Relaxed crystal structures

Sc10As3Se3 (P-62m), relaxed in r2SCAN:
{"group": "P-62m", "cell": {"a": 8, "c": 5.571}, "sites": [["Sc", "3f", 0.2537, 0, 0], ["Sc", "3g", 0.7456, 0, 0.5], ["Sc", "4h", "1/3", "2/3", 0.249], ["As", "3f", 0.6178, 0, 0], ["Se", "3g", 0.3802, 0, 0.5]]}
